Relaxed surfaces of ZnSnAsP (I212121)

Miller indices refer to the conventional cell with roughly a = 5.8 Å, b = 5.8 Å, c = 11.7 Å. A slab's termination, or an adsorbate's site, needn't be the most stable one. Unless it was free, the lattice is the bulk crystal's, which may come from another functional.

A (110) slab with CO added as an adsorbate (12 As, 1 C, 1 O, 12 P, 12 Sn and 12 Zn atoms), relaxed in r2SCAN with the first 28 atoms held:
50
Lattice="8.1338 0 0 0 11.5572 0 0 0 26.4805" pbc="T T F"
As 4.963 3.164 5.474
Sn 2.711 2.117 6.413
Zn 6.216 1.553 6.576
As 0.787 6.983 6.648
Sn 5.046 9.898 7.386
Zn 5.52 4.354 7.505
P 2.687 6.101 7.627
P 3.12 0.101 7.948
P 7.415 5.733 7.943
P 7.093 11.54 7.943
Sn 1.206 4.094 8.189
Zn 1.102 10.61 8.261
As 4.99 3.085 9.697
As 5.153 8.652 9.806
Zn 7.1 7.128 9.935
Sn 2.947 7.257 9.941
As 0.832 8.79 9.874
Zn 3.151 1.344 9.981
Sn 7.065 1.47 10.022
As 1.167 2.752 10.383
Zn 5.091 10.149 11.772
P 3.185 0.006 11.945
Sn 5.066 4.457 11.936
P 7.236 5.795 11.891
P 2.885 5.785 12.035
Sn 1.003 10.235 12.045
P 6.967 0.016 12.09
Zn 0.979 4.37 12.209
As 4.984 8.568 13.663
Zn 7.081 1.34 14.048
Sn 3.03 1.526 13.971
Zn 2.976 7.16 13.963
Sn 7.193 7.221 13.984
As 5.193 2.987 14.113
As 0.857 2.926 14.198
As 1.116 8.863 14.275
Zn 4.993 4.774 15.769
Sn 4.934 9.951 15.832
P 2.982 5.866 15.994
P 3.092 0.122 16.093
P 7.128 5.739 16.076
P 6.908 11.503 16.056
Zn 0.94 10.41 16.409
Sn 1.049 4.074 16.679
C 6.146 1.316 17.136
Sn 3.214 7.991 17.295
Zn 7.996 7.353 17.391
As 4.213 1.537 17.545
O 6.893 2.157 17.604
As 1.136 8.983 18.458

A (110) slab with CO added as an adsorbate (12 As, 1 C, 1 O, 12 P, 12 Sn and 12 Zn atoms), relaxed in r2SCAN with the first 28 atoms held:
50
Lattice="8.1338 0 0 0 11.5572 0 0 0 26.4805" pbc="T T F"
As 4.963 3.164 5.474
Sn 2.711 2.117 6.413
Zn 6.216 1.553 6.576
As 0.787 6.983 6.648
Sn 5.046 9.898 7.386
Zn 5.52 4.354 7.505
P 2.687 6.101 7.627
P 3.12 0.101 7.948
P 7.415 5.733 7.943
P 7.093 11.54 7.943
Sn 1.206 4.094 8.189
Zn 1.102 10.61 8.261
As 4.99 3.085 9.697
As 5.153 8.652 9.806
Zn 7.1 7.128 9.935
Sn 2.947 7.257 9.941
As 0.832 8.79 9.874
Zn 3.151 1.344 9.981
Sn 7.065 1.47 10.022
As 1.167 2.752 10.383
Zn 5.091 10.149 11.772
P 3.185 0.006 11.945
Sn 5.066 4.457 11.936
P 7.236 5.795 11.891
P 2.885 5.785 12.035
Sn 1.003 10.235 12.045
P 6.967 0.016 12.09
Zn 0.979 4.37 12.209
As 4.973 8.646 13.728
Zn 3.002 7.173 13.943
Sn 7.158 7.25 13.947
Zn 7.097 1.36 14.045
Sn 3.019 1.436 14.058
As 5.168 2.954 14.113
As 0.881 2.911 14.166
As 1.112 8.796 14.212
Zn 5.002 4.849 15.656
Sn 4.902 10.095 15.895
P 7.126 5.755 16.026
P 2.983 5.878 15.978
P 7.087 11.465 16.01
P 3.023 0.169 16.222
Zn 1.087 10.322 16.246
Sn 1.024 4.103 16.599
Sn 3.217 8.014 17.274
Zn 7.992 7.347 17.363
As 6.495 1.519 17.591
As 1.127 8.971 18.416
C 7.949 1.114 18.606
O 0.717 0.928 19.295

A (110) slab with CO added as an adsorbate (12 As, 1 C, 1 O, 12 P, 12 Sn and 12 Zn atoms), relaxed in r2SCAN with the first 28 atoms held:
50
Lattice="8.1338 0 0 0 11.5572 0 0 0 26.4805" pbc="T T F"
As 4.963 3.164 5.474
Sn 2.711 2.117 6.413
Zn 6.216 1.553 6.576
As 0.787 6.983 6.648
Sn 5.046 9.898 7.386
Zn 5.52 4.354 7.505
P 2.687 6.101 7.627
P 3.12 0.101 7.948
P 7.415 5.733 7.943
P 7.093 11.54 7.943
Sn 1.206 4.094 8.189
Zn 1.102 10.61 8.261
As 4.99 3.085 9.697
As 5.153 8.652 9.806
Zn 7.1 7.128 9.935
Sn 2.947 7.257 9.941
As 0.832 8.79 9.874
Zn 3.151 1.344 9.981
Sn 7.065 1.47 10.022
As 1.167 2.752 10.383
Zn 5.091 10.149 11.772
P 3.185 0.006 11.945
Sn 5.066 4.457 11.936
P 7.236 5.795 11.891
P 2.885 5.785 12.035
Sn 1.003 10.235 12.045
P 6.967 0.016 12.09
Zn 0.979 4.37 12.209
As 4.964 8.489 13.562
Sn 3.067 1.504 14.009
Zn 2.95 7.138 13.969
Sn 7.193 7.231 13.963
Zn 7.04 1.324 14.081
As 5.197 2.998 14.108
As 0.863 2.885 14.169
As 1.102 8.894 14.299
Sn 4.918 9.849 15.727
Zn 5.023 4.605 15.994
P 3.014 5.823 15.957
P 7.116 5.772 16.041
P 6.764 11.534 16.099
P 3.187 0.103 16.157
Zn 0.781 10.365 16.475
Sn 1.032 4.148 16.579
Sn 3.192 7.96 17.246
Zn 8.005 7.334 17.396
As 5 0.851 17.528
C 5.039 3.472 17.749
As 1.144 8.949 18.483
O 5.049 3.654 18.887

A (110) slab with CO added as an adsorbate (12 As, 1 C, 1 O, 12 P, 12 Sn and 12 Zn atoms), relaxed in r2SCAN with the first 28 atoms held:
50
Lattice="8.1338 0 0 0 11.5572 0 0 0 26.4805" pbc="T T F"
As 4.963 3.164 5.474
Sn 2.711 2.117 6.413
Zn 6.216 1.553 6.576
As 0.787 6.983 6.648
Sn 5.046 9.898 7.386
Zn 5.52 4.354 7.505
P 2.687 6.101 7.627
P 3.12 0.101 7.948
P 7.415 5.733 7.943
P 7.093 11.54 7.943
Sn 1.206 4.094 8.189
Zn 1.102 10.61 8.261
As 4.99 3.085 9.697
As 5.153 8.652 9.806
Zn 7.1 7.128 9.935
Sn 2.947 7.257 9.941
As 0.832 8.79 9.874
Zn 3.151 1.344 9.981
Sn 7.065 1.47 10.022
As 1.167 2.752 10.383
Zn 5.091 10.149 11.772
P 3.185 0.006 11.945
Sn 5.066 4.457 11.936
P 7.236 5.795 11.891
P 2.885 5.785 12.035
Sn 1.003 10.235 12.045
P 6.967 0.016 12.09
Zn 0.979 4.37 12.209
As 4.987 8.533 13.735
Sn 2.996 1.541 13.942
Zn 7.063 1.413 14.037
Zn 2.983 7.106 13.999
Sn 7.2 7.201 13.977
As 5.158 2.998 14.115
As 0.844 2.944 14.15
As 1.154 8.791 14.217
Zn 4.915 4.843 15.725
P 3.084 11.525 15.947
P 7.031 11.461 15.881
P 7.081 5.723 16.045
P 2.88 5.837 16.028
Sn 5.024 9.847 15.996
Zn 0.872 10.197 16.315
Sn 1.003 4.075 16.614
C 4.151 1.039 17.092
O 3.951 2.201 17.322
Zn 7.909 7.346 17.382
Sn 3.277 7.779 17.637
As 5.787 0.043 17.898
As 1.053 8.946 18.443

A (110) slab (12 As, 12 P, 12 Sn and 12 Zn atoms), relaxed in r2SCAN with the first 28 atoms held:
48
Lattice="8.1338 0 0 0 11.5572 0 0 0 26.4805" pbc="T T F"
As 4.963 3.164 5.474
Sn 2.711 2.117 6.413
Zn 6.216 1.553 6.576
As 0.787 6.983 6.648
Sn 5.046 9.898 7.386
Zn 5.52 4.354 7.505
P 2.687 6.101 7.627
P 3.12 0.101 7.948
P 7.415 5.733 7.943
P 7.093 11.54 7.943
Sn 1.206 4.094 8.189
Zn 1.102 10.61 8.261
As 4.99 3.085 9.697
As 5.153 8.652 9.806
Zn 7.1 7.128 9.935
Sn 2.947 7.257 9.941
As 0.832 8.79 9.874
Zn 3.151 1.344 9.981
Sn 7.065 1.47 10.022
As 1.167 2.752 10.383
Zn 5.091 10.149 11.772
P 3.185 0.006 11.945
Sn 5.066 4.457 11.936
P 7.236 5.795 11.891
P 2.885 5.785 12.035
Sn 1.003 10.235 12.045
P 6.967 0.016 12.09
Zn 0.979 4.37 12.209
As 4.912 8.525 13.592
Zn 7.11 1.352 14.043
Sn 3.123 1.472 14.045
Zn 2.922 7.122 14.003
Sn 7.145 7.243 13.959
As 5.233 3.008 14.099
As 0.924 2.876 14.172
As 1.077 8.868 14.29
Zn 4.968 4.815 15.719
Sn 4.868 9.908 15.761
P 7.106 5.751 16.034
P 2.955 5.873 16.034
P 6.799 11.525 16.035
P 3.399 0.348 16.375
Zn 0.516 10.113 16.482
Sn 1.021 4.116 16.594
As 5.299 1.216 17.349
Zn 7.974 7.312 17.414
Sn 3.353 7.92 17.519
As 1.1 8.924 18.504

A (110) slab with CO added as an adsorbate (12 As, 1 C, 1 O, 12 P, 12 Sn and 12 Zn atoms), relaxed in HSE06+D4 with the first 28 atoms held:
50
Lattice="8.1338 0 0 0 11.5572 0 0 0 26.4805" pbc="T T F"
As 4.963 3.164 5.474
Sn 2.711 2.117 6.413
Zn 6.216 1.553 6.576
As 0.787 6.983 6.648
Sn 5.046 9.898 7.386
Zn 5.52 4.354 7.505
P 2.687 6.101 7.627
P 3.12 0.101 7.948
P 7.415 5.733 7.943
P 7.093 11.54 7.943
Sn 1.206 4.094 8.189
Zn 1.102 10.61 8.261
As 4.99 3.085 9.697
As 5.153 8.652 9.806
Zn 7.1 7.128 9.935
Sn 2.947 7.257 9.941
As 0.832 8.79 9.874
Zn 3.151 1.344 9.981
Sn 7.065 1.47 10.022
As 1.167 2.752 10.383
Zn 5.091 10.149 11.772
P 3.185 0.006 11.945
Sn 5.066 4.457 11.936
P 7.236 5.795 11.891
P 2.885 5.785 12.035
Sn 1.003 10.235 12.045
P 6.967 0.016 12.09
Zn 0.979 4.37 12.209
As 4.993 8.549 13.64
Sn 3.028 1.537 13.927
Zn 2.962 7.171 13.935
Zn 7.086 1.359 14.023
Sn 7.201 7.224 13.955
As 5.182 2.981 14.079
As 0.871 2.926 14.185
As 1.1 8.87 14.253
Zn 4.994 4.753 15.755
Sn 4.929 9.98 15.754
P 3.093 0.132 16.017
P 7.144 5.733 16.012
P 2.989 5.875 15.977
P 6.881 11.513 16.021
Zn 0.928 10.454 16.366
Sn 1.065 4.077 16.642
C 6.119 1.336 17.073
Sn 3.244 8.009 17.234
Zn 7.986 7.36 17.345
As 4.193 1.576 17.458
O 6.874 2.17 17.525
As 1.169 8.992 18.398
